Relaxed structures: Fm-3m Al(111) on R-3 ZnPdF6(01-12)

4 cells of Al(111) on 1 of ZnPdF6(01-12), with [1-21] along [2-1-10]; the film is strained by −0.1% and −5.0% in the plane and +2.2% along its normal. The learned potential PET-MAD placed the film on the substrate, for up to three pairs of terminations. DFT then relaxed up to 6 Å on each side of the interface, with the rest of the substrate held and the rest of the film rigid, and the same atoms of each slab alone.

The interface (Al24F36Pd6Zn6), relaxed in r2SCAN+rVV10:
72
Lattice="4.8644 0 0 0 5.3466 0 0 0 50.4" pbc="T T F"
F 0.698 2.516 7.477
F 3.981 0.674 8.62
F 3.308 3.334 8.632
Pd 4.851 2.309 9.18
Zn 2.501 4.956 9.373
F 1.531 1.282 9.706
F 0.833 3.961 9.717
F 4.111 2.07 10.993
F 3.252 4.756 11.165
F 0.893 0.148 12.279
F 1.63 2.868 12.305
Zn 4.852 1.846 12.843
Pd 2.436 4.516 12.887
F 3.228 0.827 13.435
F 3.995 3.555 13.451
F 1.665 4.279 14.624
F 0.767 1.618 14.716
F 3.301 2.342 15.889
F 4.069 5.07 15.905
Pd 0 1.382 16.462
Zn 2.432 4.055 16.462
F 1.563 0.421 17.036
F 0.796 3.04 17.02
F 4.097 1.145 18.209
F 3.2 3.83 18.301
F 1.636 1.936 19.49
F 0.869 4.555 19.474
Zn 0 0.921 20.047
Pd 2.432 3.594 20.047
F 3.995 2.634 20.62
F 3.228 5.253 20.605
F 1.665 3.358 21.794
F 0.767 0.697 21.886
F 3.301 1.421 23.058
F 4.069 4.149 23.074
Zn 2.513 3.058 23.539
Pd 0.071 0.392 23.696
F 0.961 2.003 24.369
F 1.556 4.426 24.599
F 4.194 0.004 25.638
F 3.569 2.719 25.623
Zn 0.45 3.659 26.158
Pd 2.686 1.098 26.41
F 1.254 2.208 27.173
F 1.721 4.896 27.164
F 4.167 3.948 28.01
F 0.075 0.973 29.341
Al 4 4.797 29.428
F 2.513 0.375 29.562
Al 1.239 1.02 30.758
Al 0.742 3.786 31.337
Al 3.186 2.807 31.353
Al 4.77 0.008 33.453
Al 2.343 1.306 33.463
Al 4.779 2.641 33.588
Al 2.357 4.022 33.602
Al 3.927 1.316 35.914
Al 1.495 2.653 35.914
Al 3.927 3.989 35.914
Al 1.495 5.326 35.914
Al 0.684 1.316 38.261
Al 3.116 2.653 38.261
Al 0.684 3.989 38.261
Al 3.116 5.326 38.261
Al 2.283 1.31 40.609
Al 4.715 2.647 40.609
Al 2.283 3.983 40.609
Al 4.715 5.32 40.609
Al 3.891 1.306 42.978
Al 1.459 2.642 42.978
Al 3.891 3.979 42.978
Al 1.459 5.316 42.978

The strained slab of Fm-3m Al(111) alone (Al24), relaxed in r2SCAN+rVV10:
24
Lattice="4.8644 0 0 0 5.3466 0 0 0 25.6" pbc="T T F"
Al 3.159 0.064 6.895
Al 0.727 1.401 6.895
Al 3.159 2.738 6.895
Al 0.727 4.074 6.895
Al 4.756 0.065 9.287
Al 2.324 1.402 9.287
Al 4.756 2.738 9.287
Al 2.324 4.075 9.287
Al 1.497 0.066 11.622
Al 3.929 1.402 11.622
Al 1.497 2.739 11.622
Al 3.929 4.076 11.622
Al 3.118 0.066 13.97
Al 0.686 1.402 13.97
Al 3.118 2.739 13.97
Al 0.686 4.076 13.97
Al 4.717 0.06 16.318
Al 2.285 1.396 16.318
Al 4.717 2.733 16.318
Al 2.285 4.07 16.318
Al 1.461 0.055 18.687
Al 3.893 1.392 18.687
Al 1.461 2.729 18.687
Al 3.893 4.065 18.687
